Relaxed structures from a DFT study of hexafluoroacetylacetone (enol) adsorbed on bare α-quartz SiO2(0001), closed by siloxane bridges

They can include metastable forms and reference structures, such as a clean host or a free molecule. Learned potentials proposed many of the starting structures, and made any amorphous part.

A slab (C5F6H16O79Si35), relaxed in r2SCAN+rVV10 with the first 56 atoms held:
141
Lattice="12.8783 0 0 -6.4392 11.153 0 0 0 29" pbc="T T F"
O 4.898 0.035 5
H 0.004 0.703 5.009
O 0.299 1.628 5
H 8.283 2.296 5.009
O 8.578 3.221 5
H 3.683 3.89 5.009
O 3.978 4.815 5
H -0.916 5.483 5.009
O -0.621 6.408 5
H 7.363 7.076 5.009
O 7.658 8.001 5
H 2.764 8.669 5.009
O 3.058 9.595 5
H -1.836 10.263 5.009
H 6.634 0.006 5.192
H 2.035 1.599 5.192
H 10.314 3.192 5.192
H 5.714 4.786 5.192
H 1.115 6.379 5.192
H -3.485 7.972 5.192
H 4.794 9.565 5.192
O 7.541 0.274 5.441
O 2.942 1.867 5.441
O -1.658 3.46 5.441
O 6.621 5.053 5.441
O 2.022 6.647 5.441
O -2.578 8.24 5.441
O 5.701 9.833 5.441
Si 4.106 0.968 6.098
Si -0.493 2.562 6.098
Si 7.786 4.155 6.098
Si 3.187 5.748 6.098
Si -1.413 7.341 6.098
Si 6.866 8.935 6.098
Si 2.267 10.528 6.098
O 9.677 0.513 6.697
O 5.077 2.107 6.697
O 0.478 3.7 6.697
O 8.757 5.293 6.697
O 4.157 6.887 6.697
O -0.442 8.48 6.697
O -5.042 10.073 6.697
O -0.869 1.538 7.291
O 7.41 3.131 7.291
O 2.81 4.724 7.291
O -1.789 6.317 7.291
O 6.49 7.911 7.291
O 1.891 9.504 7.291
O -2.709 11.097 7.291
Si 10.744 0.739 7.89
Si 6.144 2.333 7.89
Si 1.545 3.926 7.89
Si -3.054 5.519 7.89
Si 5.224 7.113 7.89
Si 0.625 8.706 7.89
Si -3.974 10.299 7.89
O 6.544 0.882 8.46
O 1.946 2.472 8.452
O 10.22 4.065 8.456
O 5.626 5.662 8.46
O 1.025 7.253 8.456
O -3.575 8.845 8.452
O 4.702 10.439 8.457
O 10.153 1.573 9.134
O 5.55 3.168 9.131
O 0.96 4.761 9.137
O -3.642 6.354 9.135
O 4.628 7.947 9.132
O 0.037 9.542 9.135
O -4.563 11.132 9.134
Si 1.863 1.481 9.714
Si 10.139 3.074 9.718
Si 5.54 4.667 9.72
Si 0.945 6.262 9.719
Si -3.657 7.856 9.717
Si 4.617 9.446 9.718
Si 0.022 11.042 9.722
O 7.703 0.246 10.694
O 0.545 1.586 10.655
O 3.104 1.836 10.687
O 8.833 3.178 10.676
O -1.492 3.433 10.683
O 4.229 4.776 10.669
O 6.785 5.013 10.691
O -0.369 6.364 10.666
O 2.183 6.625 10.692
O 7.908 7.962 10.665
O -2.415 8.218 10.686
O 3.306 9.553 10.67
O 5.862 9.8 10.686
O -1.291 11.146 10.671
Si 7.827 0.32 12.31
Si 0.506 1.428 12.278
Si 3.23 1.916 12.303
Si 8.787 3.026 12.301
Si -1.364 3.502 12.296
Si 4.186 4.622 12.295
Si 6.911 5.098 12.306
Si -0.415 6.215 12.29
Si 2.311 6.693 12.308
Si 7.865 7.807 12.29
Si -2.291 8.287 12.302
Si 3.265 9.402 12.296
Si 5.991 9.876 12.3
Si -1.338 10.995 12.297
O 8.86 1.476 12.718
O 4.263 3.07 12.706
O -0.336 4.66 12.707
O 7.944 6.256 12.699
O 3.339 7.851 12.714
O -1.26 9.443 12.711
O -5.851 11.032 12.694
O -0.84 2.083 12.845
O 2.837 5.275 12.85
O -1.767 6.865 12.839
O 3.752 0.498 12.854
O 6.372 0.599 12.939
O 1.768 2.205 12.915
O 7.445 3.687 12.865
O 10.065 3.78 12.938
O 5.458 5.38 12.934
O 0.855 6.966 12.941
O 6.517 8.46 12.852
O -3.745 8.566 12.932
O 1.919 10.058 12.859
O 4.538 10.161 12.933
F 9.517 5.724 15.175
F 0.826 1.149 15.487
H 0.269 5.622 15.54
O 1.416 4.519 15.587
O -0.713 5.859 15.619
F 2.719 2.203 15.662
C 0.732 3.514 15.798
C -1.325 4.721 15.821
C -0.694 3.514 15.892
F 9.427 3.705 15.96
C -2.819 4.88 16.05
C 1.457 2.181 16.075
H -1.251 2.605 16.056
F -3.028 5.37 17.283
F 1.452 1.952 17.401

A slab (C5F6H16O79Si35), relaxed in r2SCAN+rVV10 with the first 56 atoms held:
141
Lattice="12.8783 0 0 -6.4392 11.153 0 0 0 29" pbc="T T F"
O 4.898 0.035 5
H 0.004 0.703 5.009
O 0.299 1.628 5
H 8.283 2.296 5.009
O 8.578 3.221 5
H 3.683 3.89 5.009
O 3.978 4.815 5
H -0.916 5.483 5.009
O -0.621 6.408 5
H 7.363 7.076 5.009
O 7.658 8.001 5
H 2.764 8.669 5.009
O 3.058 9.595 5
H -1.836 10.263 5.009
H 6.634 0.006 5.192
H 2.035 1.599 5.192
H 10.314 3.192 5.192
H 5.714 4.786 5.192
H 1.115 6.379 5.192
H -3.485 7.972 5.192
H 4.794 9.565 5.192
O 7.541 0.274 5.441
O 2.942 1.867 5.441
O -1.658 3.46 5.441
O 6.621 5.053 5.441
O 2.022 6.647 5.441
O -2.578 8.24 5.441
O 5.701 9.833 5.441
Si 4.106 0.968 6.098
Si -0.493 2.562 6.098
Si 7.786 4.155 6.098
Si 3.187 5.748 6.098
Si -1.413 7.341 6.098
Si 6.866 8.935 6.098
Si 2.267 10.528 6.098
O 9.677 0.513 6.697
O 5.077 2.107 6.697
O 0.478 3.7 6.697
O 8.757 5.293 6.697
O 4.157 6.887 6.697
O -0.442 8.48 6.697
O -5.042 10.073 6.697
O -0.869 1.538 7.291
O 7.41 3.131 7.291
O 2.81 4.724 7.291
O -1.789 6.317 7.291
O 6.49 7.911 7.291
O 1.891 9.504 7.291
O -2.709 11.097 7.291
Si 10.744 0.739 7.89
Si 6.144 2.333 7.89
Si 1.545 3.926 7.89
Si -3.054 5.519 7.89
Si 5.224 7.113 7.89
Si 0.625 8.706 7.89
Si -3.974 10.299 7.89
O 1.022 7.25 8.45
O 6.543 0.881 8.461
O 1.944 2.474 8.458
O 10.223 4.067 8.46
O 5.629 5.661 8.453
O -3.575 8.847 8.458
O 4.704 10.439 8.456
O 10.153 1.574 9.134
O 5.555 3.169 9.133
O 0.956 4.76 9.135
O -3.643 6.355 9.134
O 4.637 7.947 9.136
O 0.038 9.54 9.136
O -4.572 11.133 9.13
Si 1.858 1.479 9.717
Si 10.138 3.074 9.721
Si 5.543 4.669 9.715
Si 0.941 6.262 9.713
Si -3.658 7.855 9.72
Si 4.624 9.448 9.719
Si 0.024 11.04 9.722
O 7.707 0.241 10.693
O 0.548 1.591 10.671
O 3.104 1.823 10.686
O 8.825 3.179 10.671
O -1.498 3.427 10.693
O 4.223 4.776 10.654
O 6.78 5.024 10.692
O -0.366 6.368 10.668
O 2.188 6.629 10.677
O 7.909 7.956 10.67
O -2.414 8.214 10.688
O 3.312 9.552 10.67
O 5.866 9.81 10.688
O -1.287 11.142 10.674
Si 7.832 0.317 12.309
Si 0.509 1.439 12.296
Si 3.236 1.904 12.3
Si 8.781 3.029 12.297
Si -1.371 3.506 12.309
Si 4.182 4.611 12.277
Si 6.904 5.099 12.309
Si -0.414 6.21 12.292
Si 2.315 6.694 12.289
Si 7.865 7.806 12.296
Si -2.289 8.283 12.304
Si 3.27 9.4 12.294
Si 5.994 9.884 12.303
Si -1.33 10.988 12.299
O 8.861 1.477 12.712
O 4.272 3.062 12.683
O -0.334 4.66 12.705
O 7.933 6.256 12.716
O 3.346 7.846 12.708
O -1.254 9.435 12.713
O -5.854 11.04 12.709
O 2.831 5.269 12.832
O -1.764 6.863 12.845
O 3.76 0.49 12.857
O 6.379 0.593 12.94
O -0.837 2.092 12.861
O 1.784 2.196 12.935
O 7.432 3.682 12.855
O 10.053 3.786 12.937
O 5.442 5.386 12.921
O 0.864 6.967 12.931
O 6.519 8.467 12.851
O -3.741 8.563 12.936
O 1.924 10.053 12.859
O 4.54 10.158 12.937
F 5.804 7.143 15.391
H 2.251 4.369 15.502
F -0.503 6.687 15.508
O 3.868 4.354 15.551
O 1.394 4.89 15.624
F 6.419 5.081 15.665
F 0.912 8.315 15.749
C 4.084 5.546 15.792
C 1.767 6.119 15.851
C 3.065 6.536 15.92
C 5.537 6 16.04
C 0.612 7.069 16.13
H 3.305 7.571 16.109
F 5.703 6.231 17.356
F 0.36 7.091 17.45

A slab (C5F6H16O79Si35), relaxed in r2SCAN+rVV10 with the first 56 atoms held:
141
Lattice="12.8783 0 0 -6.4392 11.153 0 0 0 29" pbc="T T F"
O 4.898 0.035 5
H 0.004 0.703 5.009
O 0.299 1.628 5
H 8.283 2.296 5.009
O 8.578 3.221 5
H 3.683 3.89 5.009
O 3.978 4.815 5
H -0.916 5.483 5.009
O -0.621 6.408 5
H 7.363 7.076 5.009
O 7.658 8.001 5
H 2.764 8.669 5.009
O 3.058 9.595 5
H -1.836 10.263 5.009
H 6.634 0.006 5.192
H 2.035 1.599 5.192
H 10.314 3.192 5.192
H 5.714 4.786 5.192
H 1.115 6.379 5.192
H -3.485 7.972 5.192
H 4.794 9.565 5.192
O 7.541 0.274 5.441
O 2.942 1.867 5.441
O -1.658 3.46 5.441
O 6.621 5.053 5.441
O 2.022 6.647 5.441
O -2.578 8.24 5.441
O 5.701 9.833 5.441
Si 4.106 0.968 6.098
Si -0.493 2.562 6.098
Si 7.786 4.155 6.098
Si 3.187 5.748 6.098
Si -1.413 7.341 6.098
Si 6.866 8.935 6.098
Si 2.267 10.528 6.098
O 9.677 0.513 6.697
O 5.077 2.107 6.697
O 0.478 3.7 6.697
O 8.757 5.293 6.697
O 4.157 6.887 6.697
O -0.442 8.48 6.697
O -5.042 10.073 6.697
O -0.869 1.538 7.291
O 7.41 3.131 7.291
O 2.81 4.724 7.291
O -1.789 6.317 7.291
O 6.49 7.911 7.291
O 1.891 9.504 7.291
O -2.709 11.097 7.291
Si 10.744 0.739 7.89
Si 6.144 2.333 7.89
Si 1.545 3.926 7.89
Si -3.054 5.519 7.89
Si 5.224 7.113 7.89
Si 0.625 8.706 7.89
Si -3.974 10.299 7.89
O 5.628 5.66 8.45
O 6.543 0.88 8.457
O 1.943 2.471 8.451
O 10.228 4.069 8.459
O 1.021 7.252 8.457
O -3.572 8.848 8.459
O 4.704 10.441 8.461
O 10.153 1.575 9.133
O 5.555 3.169 9.134
O 0.961 4.76 9.138
O -3.647 6.355 9.133
O 4.64 7.948 9.137
O 0.032 9.54 9.132
O -4.572 11.132 9.131
Si 1.86 1.479 9.711
Si 10.14 3.075 9.719
Si 5.543 4.671 9.714
Si 0.943 6.262 9.721
Si -3.658 7.854 9.719
Si 4.625 9.448 9.724
Si 0.021 11.04 9.717
O 7.705 0.236 10.688
O 0.548 1.589 10.664
O 3.106 1.83 10.677
O 8.825 3.184 10.663
O -1.495 3.424 10.693
O 4.228 4.784 10.656
O 6.785 5.027 10.686
O -0.371 6.359 10.671
O 2.182 6.63 10.692
O 7.909 7.963 10.669
O -2.414 8.205 10.691
O 3.314 9.55 10.675
O 5.867 9.81 10.695
O -1.291 11.144 10.667
Si 7.831 0.316 12.303
Si 0.512 1.44 12.286
Si 3.242 1.912 12.29
Si 8.779 3.029 12.289
Si -1.375 3.509 12.308
Si 4.186 4.625 12.281
Si 6.907 5.102 12.302
Si -0.412 6.214 12.296
Si 2.31 6.693 12.309
Si 7.866 7.809 12.295
Si -2.288 8.283 12.306
Si 3.269 9.398 12.301
Si 5.992 9.885 12.31
Si -1.332 10.991 12.292
O 8.86 1.477 12.696
O 4.274 3.07 12.68
O -0.341 4.662 12.716
O 7.94 6.257 12.708
O 3.343 7.847 12.716
O -1.256 9.44 12.709
O -5.855 11.045 12.714
O 3.758 0.495 12.847
O 2.831 5.266 12.838
O 6.377 0.597 12.933
O -0.831 2.096 12.861
O 1.786 2.204 12.92
O 7.432 3.684 12.85
O 10.049 3.787 12.93
O 5.452 5.387 12.926
O -1.76 6.867 12.858
O 0.855 6.973 12.938
O 6.523 8.47 12.86
O -3.741 8.566 12.936
O 1.922 10.056 12.859
O 4.538 10.161 12.94
F 10.32 1.455 15.229
F 3.582 2.122 15.469
F 3.854 4.274 15.502
H -0.346 4.299 15.609
O 1.215 4.6 15.646
O -1.107 3.631 15.668
F 11.962 0.153 15.787
C 1.642 3.459 15.842
C -0.528 2.476 15.869
C 11.37 1.327 16.037
C 0.82 2.3 15.966
C 3.161 3.271 16.029
H 1.243 1.319 16.114
F 10.918 1.301 17.302
F 3.44 3.207 17.342

A slab (C5F6H16O79Si35), relaxed in r2SCAN+rVV10 with the first 56 atoms held:
141
Lattice="12.8783 0 0 -6.4392 11.153 0 0 0 29" pbc="T T F"
O 4.898 0.035 5
H 0.004 0.703 5.009
O 0.299 1.628 5
H 8.283 2.296 5.009
O 8.578 3.221 5
H 3.683 3.89 5.009
O 3.978 4.815 5
H -0.916 5.483 5.009
O -0.621 6.408 5
H 7.363 7.076 5.009
O 7.658 8.001 5
H 2.764 8.669 5.009
O 3.058 9.595 5
H -1.836 10.263 5.009
H 6.634 0.006 5.192
H 2.035 1.599 5.192
H 10.314 3.192 5.192
H 5.714 4.786 5.192
H 1.115 6.379 5.192
H -3.485 7.972 5.192
H 4.794 9.565 5.192
O 7.541 0.274 5.441
O 2.942 1.867 5.441
O -1.658 3.46 5.441
O 6.621 5.053 5.441
O 2.022 6.647 5.441
O -2.578 8.24 5.441
O 5.701 9.833 5.441
Si 4.106 0.968 6.098
Si -0.493 2.562 6.098
Si 7.786 4.155 6.098
Si 3.187 5.748 6.098
Si -1.413 7.341 6.098
Si 6.866 8.935 6.098
Si 2.267 10.528 6.098
O 9.677 0.513 6.697
O 5.077 2.107 6.697
O 0.478 3.7 6.697
O 8.757 5.293 6.697
O 4.157 6.887 6.697
O -0.442 8.48 6.697
O -5.042 10.073 6.697
O -0.869 1.538 7.291
O 7.41 3.131 7.291
O 2.81 4.724 7.291
O -1.789 6.317 7.291
O 6.49 7.911 7.291
O 1.891 9.504 7.291
O -2.709 11.097 7.291
Si 10.744 0.739 7.89
Si 6.144 2.333 7.89
Si 1.545 3.926 7.89
Si -3.054 5.519 7.89
Si 5.224 7.113 7.89
Si 0.625 8.706 7.89
Si -3.974 10.299 7.89
O 6.544 0.881 8.458
O 1.948 2.475 8.461
O 10.224 4.067 8.459
O 5.624 5.66 8.455
O 1.032 7.254 8.453
O -3.58 8.845 8.452
O 4.708 10.441 8.46
O 10.143 1.571 9.128
O 5.552 3.167 9.133
O 0.952 4.761 9.132
O -3.644 6.355 9.133
O 4.635 7.948 9.134
O 0.035 9.542 9.134
O -4.561 11.135 9.136
Si 1.866 1.481 9.719
Si 10.135 3.07 9.717
Si 5.545 4.668 9.716
Si 0.943 6.263 9.716
Si -3.658 7.856 9.717
Si 4.622 9.447 9.72
Si 0.024 11.042 9.72
O 7.708 0.243 10.689
O 0.557 1.589 10.674
O 3.101 1.838 10.7
O 8.825 3.181 10.668
O -1.495 3.401 10.687
O 4.231 4.77 10.666
O 6.789 5.022 10.685
O -0.366 6.386 10.662
O 2.192 6.608 10.685
O 7.907 7.958 10.666
O -2.417 8.225 10.682
O 3.312 9.551 10.672
O 5.866 9.803 10.691
O -1.287 11.152 10.671
Si 7.837 0.319 12.305
Si 0.503 1.423 12.292
Si 3.245 1.904 12.31
Si 8.791 3.028 12.294
Si -1.363 3.506 12.301
Si 4.193 4.624 12.289
Si 6.919 5.099 12.301
Si -0.416 6.216 12.289
Si 2.313 6.69 12.299
Si 7.872 7.805 12.292
Si -2.287 8.284 12.3
Si 3.267 9.396 12.297
Si 5.99 9.868 12.307
Si -1.322 10.986 12.296
O 8.869 1.475 12.706
O 4.259 3.073 12.713
O -0.315 4.658 12.66
O 7.951 6.253 12.703
O 3.348 7.842 12.704
O -1.247 9.435 12.7
O -5.857 11.028 12.71
O -1.773 6.859 12.829
O 3.77 0.491 12.862
O 6.383 0.599 12.936
O -0.824 2.097 12.871
O 7.442 3.682 12.853
O 10.063 3.787 12.929
O 2.84 5.27 12.853
O 5.463 5.384 12.925
O 0.86 6.976 12.927
O 6.521 8.454 12.856
O -3.74 8.572 12.928
O 1.921 10.053 12.852
O 4.539 10.152 12.939
O 1.784 2.168 12.959
H 1.423 3.018 14.742
O 1.018 3.782 15.189
F 3.301 2.606 15.542
F 4.294 4.535 15.537
O -0.517 6.104 15.5
F 1.828 8.532 15.532
F -0.33 8.744 15.578
C 1.933 4.516 15.793
C 0.542 6.543 15.888
C 3.277 3.848 16.069
C 0.692 8.074 16.098
C 1.748 5.795 16.178
H 2.577 6.302 16.653
F 3.503 3.735 17.381
F 0.762 8.356 17.413
